Relaxed structures from a DFT study of these cases:
- atomic H on the Si-terminated C54-TiSi2(111) surface; axes a < b < c, 1.5 H atoms/nm²
- subsurface interstitial H under the Si-terminated C54-TiSi2(111) surface; axes a < b < c, 1.5 H atoms/nm²
- inward diffusion of H at the Si-terminated C54-TiSi2(111) surface; axes a < b < c, 1.5 H atoms/nm²
- outward diffusion of H at the Si-terminated C54-TiSi2(111) surface; axes a < b < c, 1.5 H atoms/nm²
- the transition state for diffusion of H into the Si-terminated C54-TiSi2(111) surface; axes a < b < c, 1.5 H atoms/nm²

They can include metastable forms, forms that only their symmetry keeps from distorting, and reference structures, such as a clean host or a free molecule. Many lattices were held, and may come from another functional. Learned potentials proposed many of the starting structures, and made any amorphous part.

A slab (1 H, 36 Si and 18 Ti atoms), relaxed in rev-vdW-DF2 with the first 15 atoms held:
55
Lattice="7.6399 0 0 -3.5942 8.9087 0 0 0 24.4" pbc="T T F"
Si 1.923 2.756 5.5
Si -1.822 5.725 5.5
Si 2.073 8.695 5.5
Si 4.988 2.775 6.434
Si 1.243 5.744 6.434
Si -2.502 8.714 6.434
Ti 3.425 0.784 6.756
Ti -0.319 3.754 6.756
Ti 3.576 6.724 6.756
Ti 6.49 0.804 7.689
Ti 2.746 3.773 7.689
Ti -0.999 6.743 7.689
Si 1.183 1.783 8.011
Si 5.079 4.752 8.011
Si 1.334 7.722 8.011
Si 4.259 1.832 8.929
Si 0.515 4.798 8.926
Si 4.41 7.768 8.928
Si -1.104 2.86 9.214
Si 2.792 5.827 9.213
Si -0.952 8.802 9.212
Si 1.947 2.858 10.139
Si -1.798 5.818 10.139
Si 2.099 8.794 10.137
Ti 0.392 0.865 10.508
Ti 4.285 3.835 10.514
Ti 0.536 6.806 10.497
Ti 3.439 0.908 11.426
Ti -0.31 3.873 11.426
Ti 3.585 6.848 11.419
Si 5.78 1.838 11.714
Si 2.032 4.811 11.714
Si -1.714 7.783 11.7
Si 1.242 1.914 12.71
Si 5.144 4.895 12.7
Si 1.399 7.856 12.687
Si 3.52 2.966 12.992
Si -0.227 5.908 12.977
Si 3.671 8.868 12.999
Si -1.065 2.933 13.746
Si 2.852 5.906 13.748
Si -0.905 8.849 13.719
Ti 5.008 0.952 14.342
Ti 1.249 3.952 14.318
Ti -2.471 6.909 14.374
Ti 0.496 1.021 15.143
Ti 0.642 6.959 15.115
Ti 4.369 3.987 15.195
Si 2.783 2.15 15.511
Si -0.946 5.074 15.475
Si 2.942 8.065 15.495
Si -1.093 2.749 16.103
Si 2.769 5.738 16.112
Si -0.926 8.72 16.078
H 3.572 3.011 16.658

A slab (1 H, 36 Si and 18 Ti atoms), relaxed in rev-vdW-DF2 with the first 15 atoms held:
55
Lattice="7.6399 0 0 -3.5942 8.9087 0 0 0 24.4" pbc="T T F"
Si 1.923 2.756 5.5
Si -1.822 5.725 5.5
Si 2.073 8.695 5.5
Si 4.988 2.775 6.434
Si 1.243 5.744 6.434
Si -2.502 8.714 6.434
Ti 3.425 0.784 6.756
Ti -0.319 3.754 6.756
Ti 3.576 6.724 6.756
Ti 6.49 0.804 7.689
Ti 2.746 3.773 7.689
Ti -0.999 6.743 7.689
Si 1.183 1.783 8.011
Si 5.079 4.752 8.011
Si 1.334 7.722 8.011
Si 4.257 1.831 8.928
Si 0.513 4.798 8.928
Si 4.411 7.765 8.929
Si -1.105 2.86 9.215
Si 2.789 5.828 9.211
Si -0.954 8.798 9.214
Si 1.944 2.859 10.142
Si -1.798 5.827 10.141
Si 2.097 8.794 10.141
Ti 0.387 0.863 10.505
Ti 4.284 3.835 10.511
Ti 0.542 6.804 10.504
Ti 3.433 0.909 11.422
Ti -0.309 3.877 11.427
Ti 3.589 6.847 11.412
Si 5.779 1.842 11.717
Si 2.037 4.818 11.72
Si -1.706 7.782 11.725
Si 1.233 1.913 12.704
Si 5.141 4.884 12.706
Si 1.373 7.869 12.698
Si 3.501 2.936 12.996
Si -0.223 5.911 12.983
Si 3.657 8.868 12.98
Si 2.688 0.001 13.759
Si -1.072 2.945 13.757
Si 2.872 5.914 13.764
Ti 1.268 3.941 14.336
Ti -2.454 6.923 14.335
Ti 5.014 0.972 14.365
Ti 0.469 1.003 15.135
Ti 4.36 3.979 15.149
Ti 0.614 6.939 15.157
Si 2.778 2.092 15.513
Si -0.973 5.05 15.471
Si 2.963 7.967 15.454
Si 6.513 2.717 16.119
Si 2.622 5.612 16.088
Si -0.984 8.654 16.115
H 3.751 4.763 16.859

A slab (1 H, 36 Si and 18 Ti atoms), relaxed in rev-vdW-DF2 with the first 15 atoms held:
55
Lattice="7.6399 0 0 -3.5942 8.9087 0 0 0 24.4" pbc="T T F"
Si 1.923 2.756 5.5
Si -1.822 5.725 5.5
Si 2.073 8.695 5.5
Si 4.988 2.775 6.434
Si 1.243 5.744 6.434
Si -2.502 8.714 6.434
Ti 3.425 0.784 6.756
Ti -0.319 3.754 6.756
Ti 3.576 6.724 6.756
Ti 6.49 0.804 7.689
Ti 2.746 3.773 7.689
Ti -0.999 6.743 7.689
Si 1.183 1.783 8.011
Si 5.079 4.752 8.011
Si 1.334 7.722 8.011
Si 4.258 1.825 8.929
Si 0.512 4.799 8.927
Si 4.41 7.772 8.929
Si -1.103 2.859 9.213
Si 2.788 5.832 9.211
Si -0.954 8.797 9.215
Si 1.944 2.848 10.143
Si -1.805 5.834 10.141
Si 2.096 8.8 10.141
Ti 0.393 0.865 10.515
Ti 4.279 3.834 10.496
Ti 0.537 6.804 10.507
Ti 3.435 0.905 11.42
Ti -0.312 3.88 11.422
Ti 3.583 6.849 11.423
Si 5.781 1.84 11.722
Si 2.031 4.813 11.705
Si -1.709 7.79 11.733
Si 1.245 1.916 12.713
Si 5.134 4.881 12.683
Si 1.391 7.858 12.706
Si 3.506 2.939 12.963
Si -0.236 5.908 12.994
Si 3.678 8.882 12.981
Si 2.831 5.9 13.734
Si -1.058 2.976 13.753
Si -0.896 8.871 13.817
Ti 5.019 0.994 14.314
Ti -2.485 6.869 14.315
Ti 1.263 3.948 14.368
Ti 4.353 3.981 15.117
Ti 0.46 0.975 15.2
Ti 0.571 6.966 15.158
Si 2.807 2.047 15.438
Si 2.886 8.018 15.429
Si -0.983 5.053 15.513
Si 6.489 2.713 16.108
Si 2.738 5.703 16.094
Si -1.068 8.657 16.216
H -2.712 8.815 16.681

A slab (1 H, 36 Si and 18 Ti atoms), relaxed in rev-vdW-DF2 with the first 15 atoms held:
55
Lattice="7.6399 0 0 -3.5942 8.9087 0 0 0 24.4" pbc="T T F"
Si 1.923 2.756 5.5
Si -1.822 5.725 5.5
Si 2.073 8.695 5.5
Si 4.988 2.775 6.434
Si 1.243 5.744 6.434
Si -2.502 8.714 6.434
Ti 3.425 0.784 6.756
Ti -0.319 3.754 6.756
Ti 3.576 6.724 6.756
Ti 6.49 0.804 7.689
Ti 2.746 3.773 7.689
Ti -0.999 6.743 7.689
Si 1.183 1.783 8.011
Si 5.079 4.752 8.011
Si 1.334 7.722 8.011
Si 4.261 1.826 8.93
Si 0.515 4.803 8.924
Si 4.413 7.768 8.928
Si -1.102 2.858 9.215
Si 2.795 5.831 9.206
Si -0.952 8.798 9.216
Si 1.936 2.854 10.135
Si -1.798 5.829 10.144
Si 2.099 8.795 10.142
Ti 0.391 0.853 10.519
Ti 4.289 3.831 10.515
Ti 0.54 6.808 10.507
Ti 3.43 0.909 11.424
Ti -0.311 3.869 11.421
Ti 3.592 6.855 11.415
Si 5.784 1.828 11.722
Si 2.008 4.87 11.681
Si -1.7 7.778 11.734
Si 1.243 1.855 12.738
Si 5.168 4.897 12.707
Si 1.387 7.851 12.708
Si 3.346 3.101 12.84
Si -0.216 5.895 12.996
Si 3.666 8.837 13.017
Si -0.97 2.905 13.766
Si 2.864 5.943 13.762
Si -0.881 8.897 13.773
H 4.517 2.576 13.944
Ti 5.062 0.91 14.409
Ti 1.309 3.931 14.35
Ti -2.443 6.906 14.38
Ti 4.373 3.953 15.096
Ti 0.649 6.925 15.148
Ti 0.474 0.997 15.163
Si -0.943 5.033 15.485
Si 2.979 7.977 15.534
Si 2.753 2.075 15.611
Si 6.514 2.719 16.139
Si 2.773 5.639 16.121
Si -0.954 8.64 16.122

A slab (1 H, 36 Si and 18 Ti atoms), relaxed in rev-vdW-DF2 with the first 15 atoms held:
55
Lattice="7.6399 0 0 -3.5942 8.9087 0 0 0 24.4" pbc="T T F"
Si 1.923 2.756 5.5
Si -1.822 5.725 5.5
Si 2.073 8.695 5.5
Si 4.988 2.775 6.434
Si 1.243 5.744 6.434
Si -2.502 8.714 6.434
Ti 3.425 0.784 6.756
Ti -0.319 3.754 6.756
Ti 3.576 6.724 6.756
Ti 6.49 0.804 7.689
Ti 2.746 3.773 7.689
Ti -0.999 6.743 7.689
Si 1.183 1.783 8.011
Si 5.079 4.752 8.011
Si 1.334 7.722 8.011
Si 4.261 1.829 8.928
Si 0.513 4.801 8.928
Si 4.41 7.768 8.93
Si -1.1 2.862 9.212
Si 2.791 5.829 9.212
Si -0.955 8.799 9.213
Si 1.947 2.859 10.136
Si -1.795 5.83 10.137
Si 2.098 8.792 10.136
Ti 0.393 0.864 10.516
Ti 4.293 3.845 10.496
Ti 0.539 6.804 10.512
Ti 3.438 0.897 11.428
Ti -0.307 3.875 11.426
Ti 3.578 6.853 11.42
Si 5.793 1.83 11.709
Si 2.04 4.808 11.716
Si -1.714 7.779 11.73
Si 1.255 1.919 12.714
Si 5.136 4.919 12.689
Si 1.39 7.859 12.713
Si 3.618 2.957 12.874
Si -0.228 5.903 12.988
Si 3.668 8.873 13.007
Si -0.926 8.899 13.739
Si -1.044 2.923 13.758
Si 2.847 5.917 13.758
Ti 5.002 0.966 14.366
Ti 1.249 3.945 14.351
Ti -2.471 6.914 14.38
H 2.877 3.006 14.5
Ti 0.636 6.933 15.134
Ti 0.497 1.04 15.164
Ti 4.328 3.938 15.156
Si -0.968 5.044 15.475
Si 2.943 8.054 15.484
Si 2.702 2.186 16.032
Si 6.469 2.715 16.115
Si 2.774 5.709 16.122
Si -0.935 8.678 16.062

A slab (1 H, 36 Si and 18 Ti atoms), relaxed in rev-vdW-DF2 with the first 15 atoms held:
55
Lattice="7.6399 0 0 -3.5942 8.9087 0 0 0 24.4" pbc="T T F"
Si 1.923 2.756 5.5
Si -1.822 5.725 5.5
Si 2.073 8.695 5.5
Si 4.988 2.775 6.434
Si 1.243 5.744 6.434
Si -2.502 8.714 6.434
Ti 3.425 0.784 6.756
Ti -0.319 3.754 6.756
Ti 3.576 6.724 6.756
Ti 6.49 0.804 7.689
Ti 2.746 3.773 7.689
Ti -0.999 6.743 7.689
Si 1.183 1.783 8.011
Si 5.079 4.752 8.011
Si 1.334 7.722 8.011
Si 4.261 1.832 8.929
Si 0.515 4.802 8.923
Si 4.41 7.769 8.93
Si -1.102 2.862 9.213
Si 2.791 5.828 9.213
Si -0.956 8.796 9.206
Si 1.952 2.853 10.14
Si -1.798 5.826 10.143
Si 2.102 8.792 10.133
Ti 0.395 0.865 10.514
Ti 4.287 3.836 10.519
Ti 0.538 6.804 10.506
Ti 3.437 0.89 11.405
Ti -0.307 3.882 11.423
Ti 3.582 6.844 11.43
Si 5.803 1.83 11.706
Si 2.027 4.829 11.692
Si -1.714 7.78 11.728
Si 1.272 1.936 12.707
Si 5.158 4.901 12.704
Si 1.368 7.889 12.69
Si 3.629 2.832 12.962
Si -0.231 5.909 12.997
Si 3.668 8.885 13.006
Si -1.029 2.943 13.752
Si 2.778 6.08 13.759
Si -0.906 8.894 13.758
H 3.025 4.263 13.897
Ti 5.022 0.981 14.362
Ti 1.287 3.96 14.39
Ti -2.472 6.918 14.374
Ti 0.505 1.054 15.139
Ti 4.394 3.99 15.13
Ti 0.655 6.97 15.14
Si -0.938 5.093 15.506
Si 2.813 2.109 15.571
Si 2.962 8.108 15.566
Si -1.109 2.756 16.117
Si 2.837 5.777 16.133
Si -0.954 8.684 16.114

A slab (1 H, 36 Si and 18 Ti atoms), relaxed in rev-vdW-DF2 with the first 15 atoms held:
55
Lattice="7.6399 0 0 -3.5942 8.9087 0 0 0 24.4" pbc="T T F"
Si 1.923 2.756 5.5
Si -1.822 5.725 5.5
Si 2.073 8.695 5.5
Si 4.988 2.775 6.434
Si 1.243 5.744 6.434
Si -2.502 8.714 6.434
Ti 3.425 0.784 6.756
Ti -0.319 3.754 6.756
Ti 3.576 6.724 6.756
Ti 6.49 0.804 7.689
Ti 2.746 3.773 7.689
Ti -0.999 6.743 7.689
Si 1.183 1.783 8.011
Si 5.079 4.752 8.011
Si 1.334 7.722 8.011
Si 4.26 1.832 8.925
Si 0.517 4.799 8.927
Si 4.411 7.768 8.93
Si -1.1 2.861 9.208
Si 2.793 5.831 9.215
Si -0.951 8.798 9.213
Si 1.947 2.86 10.142
Si -1.795 5.823 10.14
Si 2.088 8.795 10.136
Ti 0.395 0.86 10.519
Ti 4.286 3.837 10.507
Ti 0.541 6.794 10.514
Ti 3.432 0.902 11.424
Ti -0.303 3.885 11.415
Ti 3.583 6.85 11.424
Si 5.76 1.89 11.693
Si 2.045 4.81 11.73
Si -1.7 7.766 11.709
Si 1.267 1.945 12.698
Si 5.13 4.883 12.706
Si 1.393 7.793 12.73
Si 7.106 0.102 12.865
Si 3.53 2.929 12.992
Si -0.232 5.87 13.009
Si -1.035 2.979 13.764
Si 2.862 5.925 13.777
Si -0.797 8.833 13.768
H -2.77 8.598 13.875
Ti 5.061 0.966 14.347
Ti 1.297 3.935 14.374
Ti -2.441 6.872 14.389
Ti 0.474 0.986 15.101
Ti 4.385 3.959 15.147
Ti 0.618 6.937 15.16
Si 2.8 2.058 15.476
Si -0.929 5.014 15.526
Si 2.92 7.99 15.555
Si 6.506 2.67 16.121
Si 2.764 5.654 16.129
Si -0.971 8.657 16.153

A slab (1 H, 36 Si and 18 Ti atoms), relaxed in rev-vdW-DF2 with the first 15 atoms held:
55
Lattice="7.6399 0 0 -3.5942 8.9087 0 0 0 24.4" pbc="T T F"
Si 1.923 2.756 5.5
Si -1.822 5.725 5.5
Si 2.073 8.695 5.5
Si 4.988 2.775 6.434
Si 1.243 5.744 6.434
Si -2.502 8.714 6.434
Ti 3.425 0.784 6.756
Ti -0.319 3.754 6.756
Ti 3.576 6.724 6.756
Ti 6.49 0.804 7.689
Ti 2.746 3.773 7.689
Ti -0.999 6.743 7.689
Si 1.183 1.783 8.011
Si 5.079 4.752 8.011
Si 1.334 7.722 8.011
Si 4.268 1.832 8.94
Si 0.519 4.803 8.927
Si 4.412 7.772 8.929
Si -1.093 2.859 9.189
Si 2.787 5.837 9.211
Si -0.952 8.803 9.217
Si 1.944 2.859 10.146
Si -1.792 5.842 10.131
Si 2.091 8.794 10.111
Ti 0.387 0.869 10.519
Ti 4.273 3.854 10.506
Ti 0.542 6.801 10.512
Ti 3.442 0.911 11.428
Ti -0.316 3.864 11.418
Ti 3.589 6.849 11.424
H 5.576 3.434 11.708
Si 2.036 4.816 11.738
Si -1.701 7.79 11.722
Si 5.854 1.679 11.815
Si 1.245 1.912 12.721
Si 5.082 4.963 12.742
Si 1.393 7.841 12.711
Si 3.487 2.934 13.011
Si -0.243 5.895 13.003
Si 3.704 8.836 13.039
Si -1.009 2.969 13.82
Si 2.832 5.954 13.766
Si -0.886 8.889 13.758
Ti 5.035 0.985 14.339
Ti 1.306 3.952 14.369
Ti -2.455 6.927 14.402
Ti 4.401 4.001 15.135
Ti 0.651 6.968 15.14
Ti 0.502 1.046 15.165
Si 2.824 2.117 15.523
Si -0.921 5.07 15.519
Si 2.951 8.078 15.542
Si 2.806 5.726 16.119
Si -0.955 8.686 16.115
Si 6.503 2.723 16.169

A slab (1 H, 36 Si and 18 Ti atoms), relaxed in rev-vdW-DF2 with the first 15 atoms held:
55
Lattice="7.6399 0 0 -3.5942 8.9087 0 0 0 24.4" pbc="T T F"
Si 1.923 2.756 5.5
Si -1.822 5.725 5.5
Si 2.073 8.695 5.5
Si 4.988 2.775 6.434
Si 1.243 5.744 6.434
Si -2.502 8.714 6.434
Ti 3.425 0.784 6.756
Ti -0.319 3.754 6.756
Ti 3.576 6.724 6.756
Ti 6.49 0.804 7.689
Ti 2.746 3.773 7.689
Ti -0.999 6.743 7.689
Si 1.183 1.783 8.011
Si 5.079 4.752 8.011
Si 1.334 7.722 8.011
Si 4.268 1.841 8.925
Si 0.521 4.799 8.925
Si 4.409 7.775 8.915
Si -1.1 2.861 9.217
Si 2.795 5.831 9.219
Si -0.942 8.822 9.179
Si 1.943 2.858 10.144
Si -1.786 5.802 10.122
Si 2.092 8.794 10.142
Ti 0.382 0.862 10.51
Ti 4.284 3.829 10.521
Ti 0.536 6.797 10.51
Ti 3.443 0.919 11.422
Ti -0.32 3.883 11.434
Ti 3.595 6.852 11.437
Si -1.681 7.859 11.557
Si 5.78 1.836 11.727
Si 2.043 4.804 11.73
H -2.532 6.611 12.515
Si 1.226 1.904 12.711
Si 1.383 7.842 12.71
Si 5.171 4.741 12.77
Si 3.472 2.911 13.015
Si -0.186 5.872 13.024
Si 3.632 8.888 13.01
Si -0.919 8.837 13.73
Si -1.039 2.907 13.787
Si 2.813 5.903 13.784
Ti 5.003 0.948 14.363
Ti 1.272 3.92 14.372
Ti -2.491 6.871 14.364
Ti 0.48 1.009 15.149
Ti 4.378 3.987 15.151
Ti 0.635 6.953 15.155
Si 2.794 2.097 15.512
Si -0.942 5.056 15.532
Si 2.945 8.027 15.515
Si 6.505 2.711 16.146
Si 2.752 5.686 16.146
Si -0.974 8.672 16.103

A slab (1 H, 36 Si and 18 Ti atoms), relaxed in rev-vdW-DF2 with the first 15 atoms held:
55
Lattice="7.6399 0 0 -3.5942 8.9087 0 0 0 24.4" pbc="T T F"
Si 1.923 2.756 5.5
Si -1.822 5.725 5.5
Si 2.073 8.695 5.5
Si 4.988 2.775 6.434
Si 1.243 5.744 6.434
Si -2.502 8.714 6.434
Ti 3.425 0.784 6.756
Ti -0.319 3.754 6.756
Ti 3.576 6.724 6.756
Ti 6.49 0.804 7.689
Ti 2.746 3.773 7.689
Ti -0.999 6.743 7.689
Si 1.183 1.783 8.011
Si 5.079 4.752 8.011
Si 1.334 7.722 8.011
Si 4.258 1.821 8.93
Si 0.515 4.801 8.926
Si 4.409 7.764 8.928
Si -1.099 2.859 9.216
Si 2.791 5.83 9.212
Si -0.957 8.798 9.21
Si 1.943 2.859 10.146
Si -1.8 5.833 10.14
Si 2.1 8.795 10.137
Ti 0.389 0.857 10.507
Ti 4.295 3.833 10.504
Ti 0.537 6.815 10.504
Ti 3.432 0.895 11.423
Ti -0.32 3.872 11.434
Ti 3.587 6.857 11.419
Si 5.775 1.827 11.724
Si 1.976 4.859 11.698
Si -1.707 7.78 11.728
H 3.75 4.128 12.151
Si 1.2 1.919 12.686
Si 1.412 7.863 12.704
Si 5.256 4.897 12.761
Si -0.186 5.93 12.997
Si 3.68 8.858 13.015
Si 3.448 2.734 13.172
Si -1.072 2.936 13.76
Si 2.86 5.9 13.76
Si -0.885 8.872 13.757
Ti 5.036 0.946 14.39
Ti 1.28 3.922 14.357
Ti -2.451 6.919 14.374
Ti 0.51 1.028 15.15
Ti 0.67 6.965 15.15
Ti 4.402 3.988 15.161
Si -0.92 5.083 15.509
Si 2.976 8.051 15.522
Si 2.804 2.144 15.665
Si -1.096 2.746 16.12
Si 2.806 5.709 16.121
Si -0.932 8.687 16.111

A slab (1 H, 36 Si and 18 Ti atoms), relaxed in rev-vdW-DF2 with the first 15 atoms held:
55
Lattice="7.6399 0 0 -3.5942 8.9087 0 0 0 24.4" pbc="T T F"
Si 1.923 2.756 5.5
Si -1.822 5.725 5.5
Si 2.073 8.695 5.5
Si 4.988 2.775 6.434
Si 1.243 5.744 6.434
Si -2.502 8.714 6.434
Ti 3.425 0.784 6.756
Ti -0.319 3.754 6.756
Ti 3.576 6.724 6.756
Ti 6.49 0.804 7.689
Ti 2.746 3.773 7.689
Ti -0.999 6.743 7.689
Si 1.183 1.783 8.011
Si 5.079 4.752 8.011
Si 1.334 7.722 8.011
Si 4.259 1.828 8.93
Si 0.513 4.801 8.924
Si 4.41 7.768 8.929
Si -1.103 2.86 9.214
Si 2.792 5.83 9.209
Si -0.952 8.798 9.216
Si 1.945 2.853 10.14
Si -1.796 5.825 10.141
Si 2.098 8.798 10.142
Ti 0.392 0.861 10.517
Ti 4.288 3.84 10.501
Ti 0.539 6.804 10.503
Ti 3.436 0.903 11.429
Ti -0.308 3.868 11.423
Ti 3.585 6.85 11.415
Si 5.775 1.839 11.729
Si 2.025 4.83 11.7
Si -1.71 7.777 11.723
Si 1.252 1.895 12.732
Si 5.154 4.884 12.707
Si 1.39 7.85 12.698
Si 3.464 3.038 12.884
Si -0.224 5.9 12.988
Si 3.671 8.857 13.005
Si -0.914 8.882 13.739
Si -1.046 2.936 13.758
Si 2.85 5.919 13.759
Ti 1.26 3.941 14.335
Ti 5.048 0.924 14.362
Ti -2.461 6.905 14.376
H 3.796 2.264 14.653
Ti 0.501 1.023 15.139
Ti 4.344 3.935 15.147
Ti 0.641 6.944 15.138
Si -0.955 5.041 15.478
Si 2.975 8.021 15.502
Si 2.612 2.28 15.963
Si 6.511 2.713 16.12
Si 2.785 5.689 16.119
Si -0.895 8.744 16.074

A slab (1 H, 36 Si and 18 Ti atoms), relaxed in rev-vdW-DF2 with the first 15 atoms held:
55
Lattice="7.6399 0 0 -3.5942 8.9087 0 0 0 24.4" pbc="T T F"
Si 1.923 2.756 5.5
Si -1.822 5.725 5.5
Si 2.073 8.695 5.5
Si 4.988 2.775 6.434
Si 1.243 5.744 6.434
Si -2.502 8.714 6.434
Ti 3.425 0.784 6.756
Ti -0.319 3.754 6.756
Ti 3.576 6.724 6.756
Ti 6.49 0.804 7.689
Ti 2.746 3.773 7.689
Ti -0.999 6.743 7.689
Si 1.183 1.783 8.011
Si 5.079 4.752 8.011
Si 1.334 7.722 8.011
Si 4.26 1.828 8.925
Si 0.513 4.798 8.93
Si 4.408 7.768 8.927
Si -1.104 2.858 9.212
Si 2.789 5.83 9.213
Si -0.954 8.798 9.212
Si 1.946 2.855 10.14
Si -1.799 5.828 10.141
Si 2.098 8.797 10.143
Ti 0.39 0.863 10.506
Ti 4.285 3.833 10.501
Ti 0.54 6.805 10.508
Ti 3.439 0.909 11.418
Ti -0.31 3.877 11.418
Ti 3.584 6.85 11.423
Si 5.782 1.846 11.713
Si 2.037 4.811 11.721
Si -1.712 7.788 11.723
Si 1.238 1.916 12.701
Si 5.13 4.882 12.695
Si 1.391 7.86 12.702
Si 3.511 2.939 12.978
Si -0.234 5.902 12.991
Si 3.664 8.862 13.014
Si 2.825 5.943 13.742
Si -1.035 2.943 13.76
Si -0.902 8.896 13.756
Ti 5.016 0.975 14.345
Ti -2.456 6.893 14.33
Ti 1.283 3.948 14.363
Ti 0.483 1.039 15.139
Ti 4.384 3.984 15.123
Ti 0.626 6.992 15.132
Si 2.806 2.075 15.472
Si -0.945 5.068 15.48
Si 3.056 8.067 15.662
H 1.387 8.566 15.787
Si 6.51 2.738 16.127
Si 2.794 5.732 16.102
Si -1.106 8.607 16.12

A slab (1 H, 36 Si and 18 Ti atoms), relaxed in rev-vdW-DF2 with the first 15 atoms held:
55
Lattice="7.6399 0 0 -3.5942 8.9087 0 0 0 24.4" pbc="T T F"
Si 1.923 2.756 5.5
Si -1.822 5.725 5.5
Si 2.073 8.695 5.5
Si 4.988 2.775 6.434
Si 1.243 5.744 6.434
Si -2.502 8.714 6.434
Ti 3.425 0.784 6.756
Ti -0.319 3.754 6.756
Ti 3.576 6.724 6.756
Ti 6.49 0.804 7.689
Ti 2.746 3.773 7.689
Ti -0.999 6.743 7.689
Si 1.183 1.783 8.011
Si 5.079 4.752 8.011
Si 1.334 7.722 8.011
Si 4.258 1.829 8.929
Si 0.514 4.799 8.926
Si 4.41 7.767 8.925
Si -1.105 2.86 9.214
Si 2.791 5.828 9.213
Si -0.953 8.797 9.212
Si 1.945 2.859 10.141
Si -1.798 5.828 10.143
Si 2.096 8.794 10.141
Ti 0.39 0.863 10.502
Ti 4.285 3.835 10.508
Ti 0.541 6.802 10.506
Ti 3.435 0.908 11.418
Ti -0.311 3.881 11.423
Ti 3.589 6.849 11.418
Si 5.781 1.842 11.721
Si 2.034 4.817 11.723
Si -1.706 7.786 11.713
Si 1.235 1.914 12.695
Si 5.136 4.892 12.702
Si 1.39 7.856 12.701
Si 3.512 2.933 12.992
Si -0.23 5.895 13.011
Si 3.662 8.88 12.98
Si -1.068 2.974 13.743
Si 2.843 5.929 13.754
Si -0.886 8.886 13.76
Ti 1.29 3.925 14.33
Ti -2.472 6.915 14.349
Ti 5.027 0.979 14.364
Ti 0.489 1.019 15.125
Ti 4.372 4.023 15.133
Ti 0.634 6.979 15.138
Si 2.801 2.099 15.483
Si 2.956 8.018 15.474
Si -0.842 5.094 15.644
H 5.127 5.598 15.791
Si -1.104 2.761 16.105
Si 2.643 5.642 16.119
Si -0.979 8.676 16.126
